Relaxed structures from a DFT study of Al at the coincidence interface of Mo(110) with N-terminated wurtzite AlN(000-1)

They can include metastable forms and reference structures, such as a clean host or a free molecule. Learned potentials proposed many of the starting structures, and made any amorphous part.

A periodic cell (Al41Mo71N40), relaxed in r2SCAN with the first 32 atoms held:
152
Lattice="-2.7286 7.7175 0 -10.9142 0 0 -1.0442 -0.6612 23.7837" pbc="T T T"
N -10.884 4.419 20.343
N -5.427 4.419 20.343
N -8.123 -0.19 20.369
N -2.667 -0.19 20.369
N -10.875 1.337 20.422
N -5.418 1.337 20.422
N -8.164 2.907 20.392
N -2.707 2.907 20.392
N -13.583 5.993 20.377
N -8.126 5.993 20.377
Al -9.059 1.349 21.027
Al -3.602 1.349 21.027
Al -11.819 2.879 21.017
Al -6.362 2.879 21.017
Al -9.093 4.477 21.002
Al -3.636 4.477 21.002
Al -11.752 5.965 21.004
Al -6.295 5.965 21.004
Al -11.789 -0.212 21.061
Al -6.333 -0.212 21.061
Mo -10.664 1.088 23.52
Mo -5.207 1.088 23.52
Mo -7.94 1.014 23.633
Mo -2.483 1.014 23.633
Mo -8.805 3.602 23.628
Mo -3.348 3.602 23.628
Mo -9.786 6.134 23.608
Mo -4.329 6.134 23.608
Mo -11.526 3.683 23.651
Mo -6.069 3.683 23.651
Mo -12.526 6.201 23.652
Mo -7.07 6.201 23.652
Mo -10.524 0.437 2.015
Mo -7.806 0.43 1.999
Mo -5.069 0.436 2.023
Mo -2.35 0.43 1.996
Mo -11.415 2.99 2.01
Mo -8.704 2.986 2.018
Mo -5.959 2.991 2.01
Mo -3.248 2.987 2.018
Mo -12.347 5.565 2.029
Mo -9.601 5.578 2.035
Mo -6.89 5.566 2.034
Mo -4.146 5.58 2.038
Mo -9.6 1.707 4.243
Mo -4.149 1.708 4.238
Mo -7.792 4.284 4.25
Mo -2.338 4.281 4.248
Mo -11.43 6.855 4.248
Mo -3.248 6.862 4.242
Mo -6.883 1.716 4.256
Mo -1.424 1.71 4.252
Mo -10.516 4.28 4.254
Mo -5.061 4.28 4.259
Mo -8.707 6.863 4.251
Mo -5.973 6.855 4.251
Mo -11.426 2.998 6.45
Mo -10.513 0.424 6.487
Mo -7.786 0.431 6.486
Mo -5.057 0.421 6.479
Mo -2.336 0.423 6.482
Mo -8.704 3.005 6.493
Mo -5.974 2.998 6.459
Mo -3.238 3.002 6.481
Mo -12.335 5.572 6.468
Mo -9.606 5.567 6.498
Mo -6.88 5.561 6.481
Mo -4.161 5.564 6.482
Mo -9.642 1.716 8.691
Mo -6.905 1.7 8.722
Mo -4.184 1.722 8.695
Mo -1.445 1.709 8.713
Mo -10.518 4.304 8.694
Mo -5.057 4.287 8.733
Mo -2.321 4.277 8.666
Mo -8.685 6.841 8.693
Mo -3.22 6.845 8.707
Mo -11.398 6.868 8.732
Mo -5.945 6.872 8.725
Mo -7.768 4.262 8.757
Mo -10.584 0.372 10.867
Mo -5.079 0.404 10.873
Mo -7.706 0.485 10.852
Mo -2.271 0.474 10.858
Mo -3.349 2.925 10.885
Mo -11.549 3.015 10.901
Mo -8.935 2.962 10.915
Mo -9.537 5.515 10.918
Mo -4.093 5.453 10.864
Mo -12.193 5.61 10.872
Mo -6.764 5.711 10.881
Al -6.135 2.972 11.027
N -3.586 1.343 12.738
N -6.374 -0.165 12.824
N -0.912 -0.16 12.822
N -9.03 1.355 12.763
N -9.084 4.418 12.872
N -3.649 4.41 12.868
N -11.781 2.908 13.024
N -6.325 2.915 12.992
N -11.839 5.96 13.001
N -6.376 5.954 13.01
Al -8.178 -0.207 13.494
Al -2.715 -0.211 13.493
Al -10.87 1.368 13.483
Al -5.421 1.372 13.487
Al -8.113 2.9 13.531
Al -2.663 2.901 13.517
Al -10.884 4.439 13.525
Al -5.43 4.436 13.537
Al -13.643 5.974 13.468
Al -8.174 5.982 13.488
N -8.148 -0.175 15.381
N -2.69 -0.174 15.38
N -10.855 1.34 15.377
N -5.401 1.342 15.376
N -8.154 2.894 15.405
N -2.701 2.891 15.397
N -10.868 4.443 15.422
N -5.414 4.44 15.43
N -13.631 5.986 15.374
N -8.171 5.989 15.383
Al -6.343 -0.187 15.992
Al -0.883 -0.188 15.988
Al -9.07 1.353 16.011
Al -3.612 1.353 16.011
Al -11.792 2.887 15.982
Al -6.334 2.888 15.994
Al -9.072 4.446 16.007
Al -3.614 4.445 16.004
Al -11.81 5.988 15.971
Al -6.35 5.989 15.975
N -11.801 -0.186 17.876
N -6.344 -0.186 17.878
N -9.081 1.354 17.898
N -3.624 1.354 17.898
N -11.809 2.879 17.881
N -6.351 2.879 17.888
N -9.069 4.445 17.89
N -3.611 4.445 17.888
N -11.805 5.991 17.866
N -6.347 5.991 17.868
Al -8.146 -0.191 18.485
Al -2.688 -0.191 18.485
Al -10.885 1.345 18.507
Al -5.427 1.344 18.51
Al -8.159 2.901 18.497
Al -2.701 2.901 18.496
Al -10.889 4.436 18.461
Al -5.43 4.436 18.462
Al -13.604 5.992 18.486
Al -8.146 5.992 18.487

A periodic cell (Al41Mo71N40), relaxed in r2SCAN with the first 32 atoms held:
152
Lattice="-2.7286 7.7175 0 -10.9142 0 0 -1.0442 -0.6612 23.7837" pbc="T T T"
N -10.884 4.419 20.343
N -5.427 4.419 20.343
N -8.123 -0.19 20.369
N -2.667 -0.19 20.369
N -10.875 1.337 20.422
N -5.418 1.337 20.422
N -8.164 2.907 20.392
N -2.707 2.907 20.392
N -13.583 5.993 20.377
N -8.126 5.993 20.377
Al -9.059 1.349 21.027
Al -3.602 1.349 21.027
Al -11.819 2.879 21.017
Al -6.362 2.879 21.017
Al -9.093 4.477 21.002
Al -3.636 4.477 21.002
Al -11.752 5.965 21.004
Al -6.295 5.965 21.004
Al -11.789 -0.212 21.061
Al -6.333 -0.212 21.061
Mo -10.664 1.088 23.52
Mo -5.207 1.088 23.52
Mo -7.94 1.014 23.633
Mo -2.483 1.014 23.633
Mo -8.805 3.602 23.628
Mo -3.348 3.602 23.628
Mo -9.786 6.134 23.608
Mo -4.329 6.134 23.608
Mo -11.526 3.683 23.651
Mo -6.069 3.683 23.651
Mo -12.526 6.201 23.652
Mo -7.07 6.201 23.652
Mo -10.528 0.438 2.016
Mo -7.811 0.431 1.997
Mo -5.072 0.438 2.023
Mo -2.355 0.43 1.998
Mo -11.421 2.991 2.008
Mo -8.71 2.988 2.017
Mo -5.964 2.991 2.011
Mo -3.255 2.989 2.014
Mo -12.352 5.566 2.033
Mo -9.608 5.58 2.04
Mo -6.895 5.565 2.031
Mo -4.152 5.583 2.04
Mo -9.613 1.71 4.236
Mo -4.155 1.708 4.245
Mo -1.434 1.719 4.248
Mo -2.342 4.285 4.245
Mo -8.713 6.864 4.244
Mo -3.26 6.865 4.247
Mo -6.893 1.719 4.254
Mo -10.521 4.283 4.258
Mo -7.797 4.287 4.252
Mo -5.066 4.283 4.259
Mo -11.442 6.863 4.252
Mo -5.984 6.86 4.256
Mo -10.533 0.434 6.489
Mo -7.794 0.43 6.485
Mo -5.075 0.435 6.484
Mo -2.345 0.42 6.483
Mo -11.441 2.999 6.452
Mo -8.704 3.007 6.494
Mo -5.981 3.006 6.465
Mo -3.256 3.005 6.502
Mo -12.348 5.571 6.466
Mo -9.624 5.571 6.483
Mo -6.889 5.569 6.479
Mo -4.161 5.569 6.485
Mo -9.651 1.718 8.688
Mo -6.924 1.704 8.72
Mo -4.182 1.721 8.674
Mo -1.468 1.709 8.735
Mo -10.533 4.304 8.691
Mo -7.795 4.282 8.72
Mo -5.086 4.314 8.744
Mo -2.335 4.279 8.681
Mo -8.681 6.838 8.716
Mo -3.232 6.849 8.698
Mo -11.423 6.87 8.721
Mo -5.952 6.887 8.738
Mo -10.586 0.393 10.867
Mo -5.173 0.406 10.874
Mo -7.764 0.463 10.857
Mo -2.305 0.475 10.855
Mo -6.039 2.916 10.894
Mo -11.538 3.001 10.896
Mo -8.865 2.992 10.889
Mo -3.405 2.996 10.912
Mo -9.562 5.512 10.881
Mo -4.026 5.488 10.908
Mo -12.225 5.604 10.886
Al -6.741 5.615 10.995
N -6.368 -0.177 12.812
N -0.909 -0.181 12.809
N -9.032 1.337 12.761
N -3.564 1.341 12.768
N -9.064 4.411 12.859
N -3.617 4.399 12.893
N -11.769 2.896 13.022
N -6.317 2.906 13.014
N -11.827 5.95 13.002
N -6.351 5.954 12.955
Al -8.167 -0.219 13.499
Al -2.704 -0.214 13.501
Al -10.863 1.355 13.483
Al -5.407 1.364 13.476
Al -8.107 2.886 13.523
Al -2.644 2.884 13.538
Al -10.864 4.429 13.514
Al -5.411 4.429 13.523
Al -13.623 5.966 13.486
Al -8.157 5.973 13.465
N -8.136 -0.184 15.382
N -2.681 -0.186 15.382
N -10.849 1.33 15.376
N -5.39 1.333 15.372
N -8.149 2.885 15.4
N -2.689 2.885 15.411
N -10.857 4.435 15.417
N -5.406 4.436 15.421
N -13.62 5.981 15.383
N -8.156 5.981 15.366
Al -6.33 -0.195 15.986
Al -0.875 -0.195 15.994
Al -9.061 1.345 16.01
Al -3.605 1.345 16.012
Al -11.779 2.882 15.986
Al -6.326 2.881 15.983
Al -9.061 4.44 16
Al -3.608 4.438 16.006
Al -11.797 5.979 15.973
Al -6.342 5.98 15.977
N -11.796 -0.19 17.879
N -6.337 -0.191 17.874
N -9.076 1.35 17.897
N -3.619 1.349 17.898
N -11.802 2.876 17.884
N -6.346 2.875 17.882
N -9.063 4.442 17.886
N -3.608 4.441 17.889
N -11.799 5.986 17.867
N -6.343 5.986 17.868
Al -8.14 -0.195 18.484
Al -2.684 -0.195 18.486
Al -10.879 1.341 18.509
Al -5.423 1.34 18.508
Al -8.154 2.898 18.495
Al -2.697 2.897 18.495
Al -10.882 4.432 18.462
Al -5.427 4.431 18.462
Al -13.599 5.988 18.486
Al -8.142 5.988 18.487

A periodic cell (Al41Mo71N40), relaxed in r2SCAN with the first 32 atoms held:
152
Lattice="-2.7286 7.7175 0 -10.9142 0 0 -1.0442 -0.6612 23.7837" pbc="T T T"
N -10.884 4.419 20.343
N -5.427 4.419 20.343
N -8.123 -0.19 20.369
N -2.667 -0.19 20.369
N -10.875 1.337 20.422
N -5.418 1.337 20.422
N -8.164 2.907 20.392
N -2.707 2.907 20.392
N -13.583 5.993 20.377
N -8.126 5.993 20.377
Al -9.059 1.349 21.027
Al -3.602 1.349 21.027
Al -11.819 2.879 21.017
Al -6.362 2.879 21.017
Al -9.093 4.477 21.002
Al -3.636 4.477 21.002
Al -11.752 5.965 21.004
Al -6.295 5.965 21.004
Al -11.789 -0.212 21.061
Al -6.333 -0.212 21.061
Mo -10.664 1.088 23.52
Mo -5.207 1.088 23.52
Mo -7.94 1.014 23.633
Mo -2.483 1.014 23.633
Mo -8.805 3.602 23.628
Mo -3.348 3.602 23.628
Mo -9.786 6.134 23.608
Mo -4.329 6.134 23.608
Mo -11.526 3.683 23.651
Mo -6.069 3.683 23.651
Mo -12.526 6.201 23.652
Mo -7.07 6.201 23.652
Mo -10.527 0.433 2.023
Mo -7.81 0.433 1.995
Mo -5.073 0.43 2.014
Mo -2.357 0.432 2.003
Mo -11.42 2.986 2.007
Mo -8.709 2.984 2.017
Mo -5.958 2.988 2.012
Mo -3.252 2.984 2.02
Mo -12.35 5.564 2.035
Mo -9.613 5.576 2.042
Mo -6.895 5.563 2.029
Mo -4.15 5.58 2.034
Mo -4.155 1.705 4.245
Mo -1.428 1.708 4.25
Mo -7.798 4.278 4.247
Mo -2.341 4.28 4.241
Mo -8.713 6.86 4.246
Mo -3.26 6.86 4.24
Mo -9.622 1.708 4.252
Mo -6.891 1.706 4.254
Mo -10.521 4.274 4.256
Mo -5.07 4.278 4.251
Mo -11.441 6.855 4.253
Mo -5.976 6.851 4.258
Mo -3.258 2.973 6.446
Mo -12.342 5.579 6.439
Mo -10.523 0.427 6.476
Mo -7.799 0.424 6.481
Mo -5.075 0.416 6.484
Mo -2.347 0.413 6.473
Mo -11.464 3.008 6.491
Mo -8.702 2.991 6.487
Mo -5.985 2.99 6.455
Mo -9.619 5.566 6.478
Mo -6.892 5.559 6.469
Mo -4.143 5.55 6.505
Mo -9.647 1.714 8.705
Mo -6.934 1.683 8.726
Mo -4.16 1.724 8.692
Mo -1.455 1.653 8.713
Mo -10.493 4.29 8.702
Mo -7.796 4.271 8.675
Mo -5.078 4.271 8.695
Al -2.327 4.253 8.69
Mo -11.444 6.836 8.732
Mo -8.677 6.841 8.711
Mo -5.967 6.851 8.725
Mo -3.241 6.856 8.693
Mo -4.053 5.448 10.809
Mo -10.597 0.387 10.903
Mo -5.146 0.385 10.883
Mo -2.285 0.428 10.88
Mo -7.749 0.451 10.856
Mo -3.355 2.886 10.93
Mo -11.61 3.019 10.892
Mo -8.843 2.963 10.898
Mo -6.106 2.992 10.898
Mo -9.55 5.475 10.889
Mo -12.215 5.586 10.894
Mo -6.732 5.592 10.895
N -9.031 1.35 12.748
N -3.571 1.359 12.737
N -6.365 -0.166 12.82
N -0.906 -0.146 12.836
N -9.081 4.418 12.872
N -3.619 4.421 12.867
N -11.766 2.912 13.033
N -6.313 2.906 13.027
N -11.825 5.973 12.997
N -6.378 5.963 13.01
Al -8.166 -0.201 13.502
Al -2.707 -0.207 13.503
Al -10.864 1.38 13.496
Al -5.41 1.369 13.486
Al -8.106 2.901 13.525
Al -2.643 2.913 13.532
Al -10.874 4.444 13.521
Al -5.411 4.441 13.515
Al -13.634 5.986 13.468
Al -8.175 5.977 13.485
N -8.139 -0.17 15.384
N -2.684 -0.17 15.383
N -10.846 1.345 15.385
N -5.39 1.341 15.377
N -8.15 2.896 15.402
N -2.693 2.896 15.407
N -10.862 4.449 15.423
N -5.403 4.446 15.42
N -13.621 5.992 15.374
N -8.167 5.99 15.383
Al -6.334 -0.185 15.994
Al -0.876 -0.184 15.99
Al -9.062 1.357 16.016
Al -3.606 1.357 16.015
Al -11.783 2.894 15.987
Al -6.326 2.892 15.982
Al -9.067 4.448 16.006
Al -3.608 4.451 16.003
Al -11.803 5.992 15.974
Al -6.344 5.989 15.971
N -11.797 -0.184 17.878
N -6.339 -0.184 17.88
N -9.076 1.356 17.901
N -3.62 1.356 17.9
N -11.804 2.882 17.884
N -6.347 2.881 17.881
N -9.065 4.447 17.89
N -3.608 4.448 17.889
N -11.801 5.993 17.868
N -6.343 5.992 17.866
Al -8.142 -0.189 18.485
Al -2.685 -0.19 18.485
Al -10.881 1.347 18.508
Al -5.424 1.347 18.508
Al -8.154 2.903 18.496
Al -2.698 2.904 18.496
Al -10.885 4.438 18.462
Al -5.427 4.437 18.461
Al -13.6 5.994 18.486
Al -8.142 5.993 18.486

A periodic cell (Al41Mo71N40), relaxed in r2SCAN with the first 32 atoms held:
152
Lattice="-2.7286 7.7175 0 -10.9142 0 0 -1.0442 -0.6612 23.7837" pbc="T T T"
N -10.884 4.419 20.343
N -5.427 4.419 20.343
N -8.123 -0.19 20.369
N -2.667 -0.19 20.369
N -10.875 1.337 20.422
N -5.418 1.337 20.422
N -8.164 2.907 20.392
N -2.707 2.907 20.392
N -13.583 5.993 20.377
N -8.126 5.993 20.377
Al -9.059 1.349 21.027
Al -3.602 1.349 21.027
Al -11.819 2.879 21.017
Al -6.362 2.879 21.017
Al -9.093 4.477 21.002
Al -3.636 4.477 21.002
Al -11.752 5.965 21.004
Al -6.295 5.965 21.004
Al -11.789 -0.212 21.061
Al -6.333 -0.212 21.061
Mo -10.664 1.088 23.52
Mo -5.207 1.088 23.52
Mo -7.94 1.014 23.633
Mo -2.483 1.014 23.633
Mo -8.805 3.602 23.628
Mo -3.348 3.602 23.628
Mo -9.786 6.134 23.608
Mo -4.329 6.134 23.608
Mo -11.526 3.683 23.651
Mo -6.069 3.683 23.651
Mo -12.526 6.201 23.652
Mo -7.07 6.201 23.652
Mo -10.522 0.445 2.024
Mo -7.81 0.437 2
Mo -5.065 0.445 2.019
Mo -2.349 0.439 1.996
Mo -11.413 2.996 2.013
Mo -8.704 2.999 2.013
Mo -5.959 2.994 2.007
Mo -3.249 2.997 2.02
Mo -12.347 5.572 2.029
Mo -9.602 5.59 2.04
Mo -6.886 5.574 2.032
Mo -4.145 5.588 2.042
Mo -9.604 1.722 4.245
Mo -4.14 1.722 4.248
Mo -1.429 1.732 4.247
Mo -2.327 4.298 4.248
Mo -8.703 6.876 4.244
Mo -3.247 6.877 4.24
Mo -6.88 1.728 4.253
Mo -10.522 4.299 4.266
Mo -7.788 4.295 4.252
Mo -5.058 4.296 4.258
Mo -11.428 6.872 4.254
Mo -5.975 6.874 4.251
Mo -7.778 0.445 6.479
Mo -5.06 0.447 6.487
Mo -2.311 0.44 6.498
Mo -10.512 0.465 6.45
Mo -11.422 3.024 6.451
Mo -8.692 3.022 6.49
Mo -5.969 3.018 6.461
Mo -3.239 3.015 6.485
Mo -12.355 5.599 6.507
Mo -9.602 5.586 6.481
Mo -6.877 5.588 6.472
Mo -4.151 5.577 6.457
Mo -9.647 1.704 8.69
Mo -6.885 1.738 8.727
Mo -4.169 1.738 8.698
Mo -1.441 1.752 8.724
Mo -10.5 4.324 8.709
Mo -7.788 4.29 8.691
Mo -2.311 4.269 8.691
Mo -5.013 4.355 8.701
Mo -11.365 6.894 8.725
Mo -8.666 6.868 8.704
Mo -5.954 6.891 8.726
Al -3.202 6.872 8.69
Mo -2.229 0.447 10.828
Mo -5.079 0.415 10.884
Mo -10.457 0.453 10.931
Mo -7.714 0.478 10.861
Mo -11.521 3.019 10.909
Mo -8.831 3.012 10.884
Mo -6.056 3.025 10.899
Mo -3.368 3.006 10.909
Mo -9.528 5.522 10.903
Mo -3.996 5.518 10.943
Mo -12.234 5.639 10.878
Mo -6.736 5.62 10.879
N -9.06 1.312 12.725
N -3.566 1.324 12.724
N -6.373 -0.186 12.815
N -0.911 -0.215 12.797
N -9.086 4.396 12.874
N -3.639 4.389 12.893
N -11.78 2.884 13.03
N -6.324 2.885 13.024
N -11.828 5.928 13.011
N -6.383 5.94 13.008
Al -8.176 -0.239 13.489
Al -2.713 -0.236 13.48
Al -10.891 1.337 13.49
Al -5.415 1.348 13.482
Al -8.119 2.876 13.515
Al -2.657 2.874 13.531
Al -10.878 4.412 13.528
Al -5.431 4.419 13.527
Al -13.622 5.943 13.491
Al -8.176 5.956 13.482
N -8.147 -0.191 15.376
N -2.687 -0.191 15.371
N -10.859 1.317 15.376
N -5.395 1.321 15.372
N -8.159 2.87 15.394
N -2.7 2.873 15.405
N -10.866 4.423 15.427
N -5.414 4.425 15.426
N -13.627 5.97 15.385
N -8.173 5.971 15.38
Al -6.341 -0.204 15.989
Al -0.886 -0.208 15.994
Al -9.071 1.334 16.011
Al -3.611 1.333 16.012
Al -11.79 2.871 15.987
Al -6.334 2.871 15.982
Al -9.07 4.426 16.004
Al -3.617 4.427 16.007
Al -11.804 5.971 15.974
Al -6.351 5.973 15.97
N -11.802 -0.196 17.879
N -6.344 -0.195 17.876
N -9.082 1.344 17.897
N -3.624 1.343 17.898
N -11.808 2.869 17.884
N -6.352 2.869 17.881
N -9.067 4.434 17.888
N -3.612 4.435 17.89
N -11.803 5.981 17.867
N -6.347 5.982 17.865
Al -8.145 -0.2 18.485
Al -2.689 -0.2 18.486
Al -10.885 1.335 18.509
Al -5.427 1.336 18.508
Al -8.158 2.892 18.496
Al -2.702 2.892 18.496
Al -10.887 4.426 18.462
Al -5.432 4.427 18.461
Al -13.603 5.982 18.487
Al -8.146 5.983 18.485

A periodic cell (Al41Mo71N40), relaxed in r2SCAN with the first 32 atoms held:
152
Lattice="-2.7286 7.7175 0 -10.9142 0 0 -1.0442 -0.6612 23.7837" pbc="T T T"
N -10.884 4.419 20.343
N -5.427 4.419 20.343
N -8.123 -0.19 20.369
N -2.667 -0.19 20.369
N -10.875 1.337 20.422
N -5.418 1.337 20.422
N -8.164 2.907 20.392
N -2.707 2.907 20.392
N -13.583 5.993 20.377
N -8.126 5.993 20.377
Al -9.059 1.349 21.027
Al -3.602 1.349 21.027
Al -11.819 2.879 21.017
Al -6.362 2.879 21.017
Al -9.093 4.477 21.002
Al -3.636 4.477 21.002
Al -11.752 5.965 21.004
Al -6.295 5.965 21.004
Al -11.789 -0.212 21.061
Al -6.333 -0.212 21.061
Mo -10.664 1.088 23.52
Mo -5.207 1.088 23.52
Mo -7.94 1.014 23.633
Mo -2.483 1.014 23.633
Mo -8.805 3.602 23.628
Mo -3.348 3.602 23.628
Mo -9.786 6.134 23.608
Mo -4.329 6.134 23.608
Mo -11.526 3.683 23.651
Mo -6.069 3.683 23.651
Mo -12.526 6.201 23.652
Mo -7.07 6.201 23.652
Mo -10.532 0.425 2.019
Mo -7.812 0.421 1.999
Mo -5.075 0.423 2.014
Mo -2.357 0.419 2
Mo -11.426 2.978 2.006
Mo -8.716 2.975 2.014
Mo -5.965 2.978 2.005
Mo -3.256 2.975 2.018
Mo -12.355 5.556 2.03
Mo -9.612 5.568 2.038
Mo -6.897 5.552 2.032
Mo -4.153 5.568 2.037
Mo -9.62 1.692 4.234
Mo -6.898 1.689 4.243
Mo -4.164 1.692 4.243
Mo -7.797 4.262 4.248
Mo -2.345 4.263 4.246
Mo -8.716 6.844 4.242
Mo -5.987 6.839 4.246
Mo -3.259 6.84 4.249
Mo -1.433 1.692 4.255
Mo -10.529 4.263 4.258
Mo -5.07 4.261 4.257
Mo -11.45 6.84 4.255
Mo -10.54 0.395 6.492
Mo -7.807 0.4 6.475
Mo -5.078 0.398 6.482
Mo -2.351 0.398 6.477
Mo -11.455 2.972 6.468
Mo -8.713 2.967 6.488
Mo -5.981 2.974 6.466
Mo -3.245 2.967 6.479
Mo -12.353 5.534 6.481
Mo -9.631 5.539 6.474
Mo -6.902 5.539 6.462
Mo -4.171 5.54 6.478
Mo -9.655 1.682 8.691
Mo -6.932 1.67 8.738
Mo -4.191 1.678 8.696
Mo -1.467 1.67 8.718
Mo -7.807 4.244 8.677
Mo -5.084 4.239 8.653
Mo -10.519 4.256 8.687
Mo -2.365 4.259 8.735
Mo -11.415 6.833 8.73
Mo -8.699 6.813 8.698
Mo -5.957 6.821 8.723
Mo -3.236 6.824 8.718
Mo -10.638 0.335 10.88
Mo -5.171 0.332 10.886
Mo -7.748 0.444 10.873
Mo -2.313 0.405 10.867
Mo -3.368 2.788 10.883
Mo -8.885 2.902 10.902
Mo -11.531 2.963 10.923
Mo -6.083 3.006 10.894
Mo -9.553 5.432 10.87
Al -4.077 5.386 10.904
Mo -12.129 5.577 10.894
Mo -6.766 5.602 10.885
N -6.364 -0.143 12.836
N -0.897 -0.129 12.835
N -9.015 1.368 12.779
N -3.568 1.372 12.768
N -3.619 4.482 12.798
N -9.075 4.429 12.874
N -11.77 2.921 13.025
N -6.3 2.93 13.015
N -11.827 5.979 13.019
N -6.383 5.984 13.009
Al -8.162 -0.191 13.515
Al -2.704 -0.191 13.508
Al -10.853 1.387 13.496
Al -5.405 1.387 13.489
Al -8.094 2.918 13.529
Al -2.655 2.942 13.506
Al -10.868 4.455 13.525
Al -5.412 4.473 13.507
Al -13.629 6.018 13.482
Al -8.175 5.995 13.483
N -8.137 -0.161 15.395
N -2.68 -0.158 15.388
N -10.845 1.356 15.386
N -5.39 1.355 15.38
N -8.143 2.91 15.406
N -2.695 2.918 15.388
N -10.859 4.454 15.424
N -5.397 4.459 15.411
N -13.622 6.003 15.38
N -8.166 6.003 15.385
Al -6.331 -0.173 15.997
Al -0.874 -0.172 15.995
Al -9.058 1.37 16.016
Al -3.603 1.373 16.007
Al -11.785 2.904 15.983
Al -6.321 2.906 15.984
Al -9.063 4.459 16.008
Al -3.607 4.463 16.007
Al -11.8 5.999 15.974
Al -6.343 6.001 15.97
N -11.795 -0.178 17.881
N -6.337 -0.177 17.882
N -9.075 1.364 17.902
N -3.617 1.365 17.895
N -11.806 2.888 17.882
N -6.344 2.89 17.882
N -9.065 4.453 17.892
N -3.607 4.454 17.89
N -11.801 5.998 17.869
N -6.342 5.998 17.866
Al -8.141 -0.184 18.485
Al -2.684 -0.183 18.483
Al -10.88 1.353 18.508
Al -5.421 1.354 18.507
Al -8.153 2.909 18.496
Al -2.697 2.909 18.497
Al -10.884 4.442 18.462
Al -5.427 4.444 18.463
Al -13.599 5.999 18.487
Al -8.141 5.999 18.486

A periodic cell (Al41Mo71N40), relaxed in r2SCAN with the first 32 atoms held:
152
Lattice="-2.7286 7.7175 0 -10.9142 0 0 -1.0442 -0.6612 23.7837" pbc="T T T"
N -10.884 4.419 20.343
N -5.427 4.419 20.343
N -8.123 -0.19 20.369
N -2.667 -0.19 20.369
N -10.875 1.337 20.422
N -5.418 1.337 20.422
N -8.164 2.907 20.392
N -2.707 2.907 20.392
N -13.583 5.993 20.377
N -8.126 5.993 20.377
Al -9.059 1.349 21.027
Al -3.602 1.349 21.027
Al -11.819 2.879 21.017
Al -6.362 2.879 21.017
Al -9.093 4.477 21.002
Al -3.636 4.477 21.002
Al -11.752 5.965 21.004
Al -6.295 5.965 21.004
Al -11.789 -0.212 21.061
Al -6.333 -0.212 21.061
Mo -10.664 1.088 23.52
Mo -5.207 1.088 23.52
Mo -7.94 1.014 23.633
Mo -2.483 1.014 23.633
Mo -8.805 3.602 23.628
Mo -3.348 3.602 23.628
Mo -9.786 6.134 23.608
Mo -4.329 6.134 23.608
Mo -11.526 3.683 23.651
Mo -6.069 3.683 23.651
Mo -12.526 6.201 23.652
Mo -7.07 6.201 23.652
Mo -10.524 0.439 2.018
Mo -7.801 0.435 2.001
Mo -5.068 0.44 2.024
Mo -2.35 0.43 1.995
Mo -11.422 2.99 2.011
Mo -8.707 2.988 2.017
Mo -5.959 2.995 2.008
Mo -3.248 2.988 2.021
Mo -12.346 5.571 2.028
Mo -9.604 5.578 2.036
Mo -6.893 5.569 2.034
Mo -4.143 5.578 2.044
Mo -9.607 1.712 4.239
Mo -4.15 1.709 4.235
Mo -8.707 6.864 4.247
Mo -5.971 6.858 4.246
Mo -6.888 1.718 4.254
Mo -1.423 1.714 4.251
Mo -10.518 4.286 4.258
Mo -7.783 4.283 4.261
Mo -5.066 4.285 4.255
Mo -2.333 4.285 4.251
Mo -11.434 6.859 4.254
Mo -3.255 6.866 4.251
Mo -5.068 0.411 6.447
Mo -10.516 0.432 6.486
Mo -7.796 0.433 6.477
Mo -2.352 0.44 6.501
Mo -11.427 3.005 6.459
Mo -8.705 3.01 6.488
Mo -5.946 2.991 6.497
Mo -3.239 3.02 6.455
Mo -12.334 5.576 6.473
Mo -9.613 5.573 6.484
Mo -6.884 5.567 6.466
Mo -4.153 5.579 6.479
Mo -9.645 1.722 8.687
Mo -6.943 1.713 8.728
Al -4.196 1.722 8.67
Mo -1.44 1.722 8.721
Mo -10.502 4.322 8.701
Mo -7.793 4.28 8.699
Mo -5.064 4.336 8.7
Mo -2.369 4.254 8.7
Mo -11.414 6.868 8.725
Mo -8.656 6.892 8.71
Mo -5.941 6.852 8.725
Mo -3.224 6.856 8.71
Mo -2.342 0.508 10.83
Mo -10.572 0.397 10.871
Mo -5.146 0.416 10.918
Mo -7.771 0.483 10.862
Mo -11.526 3.004 10.896
Mo -8.851 2.997 10.902
Mo -6.035 2.987 10.906
Mo -3.45 3.04 10.944
Mo -9.536 5.517 10.892
Mo -4.09 5.541 10.924
Mo -12.203 5.612 10.876
Mo -6.747 5.606 10.883
N -6.37 -0.176 12.801
N -0.936 -0.182 12.784
N -9.04 1.342 12.768
N -3.598 1.349 12.757
N -9.09 4.411 12.877
N -3.624 4.403 12.866
N -11.781 2.896 13.019
N -6.335 2.906 13.027
N -11.838 5.954 13.009
N -6.38 5.952 13.01
Al -8.176 -0.216 13.495
Al -2.729 -0.211 13.487
Al -10.877 1.355 13.476
Al -5.427 1.368 13.491
Al -8.124 2.892 13.535
Al -2.653 2.884 13.529
Al -10.884 4.43 13.521
Al -5.429 4.431 13.524
Al -13.632 5.97 13.477
Al -8.177 5.967 13.482
N -8.144 -0.182 15.38
N -2.691 -0.179 15.375
N -10.86 1.328 15.37
N -5.403 1.334 15.379
N -8.159 2.888 15.409
N -2.7 2.886 15.403
N -10.871 4.434 15.422
N -5.41 4.436 15.422
N -13.633 5.983 15.374
N -8.174 5.984 15.38
Al -6.342 -0.193 15.995
Al -0.888 -0.194 15.99
Al -9.072 1.345 16.009
Al -3.614 1.347 16.011
Al -11.79 2.881 15.984
Al -6.335 2.885 15.988
Al -9.075 4.441 16.007
Al -3.615 4.439 16.006
Al -11.809 5.981 15.969
Al -6.351 5.983 15.97
N -11.802 -0.19 17.877
N -6.344 -0.189 17.88
N -9.083 1.35 17.897
N -3.625 1.351 17.897
N -11.808 2.875 17.882
N -6.352 2.877 17.884
N -9.07 4.443 17.89
N -3.612 4.442 17.889
N -11.806 5.987 17.864
N -6.348 5.988 17.865
Al -8.147 -0.194 18.485
Al -2.69 -0.194 18.485
Al -10.885 1.341 18.508
Al -5.428 1.342 18.509
Al -8.16 2.898 18.495
Al -2.702 2.898 18.496
Al -10.889 4.433 18.461
Al -5.431 4.433 18.462
Al -13.604 5.989 18.486
Al -8.146 5.989 18.487
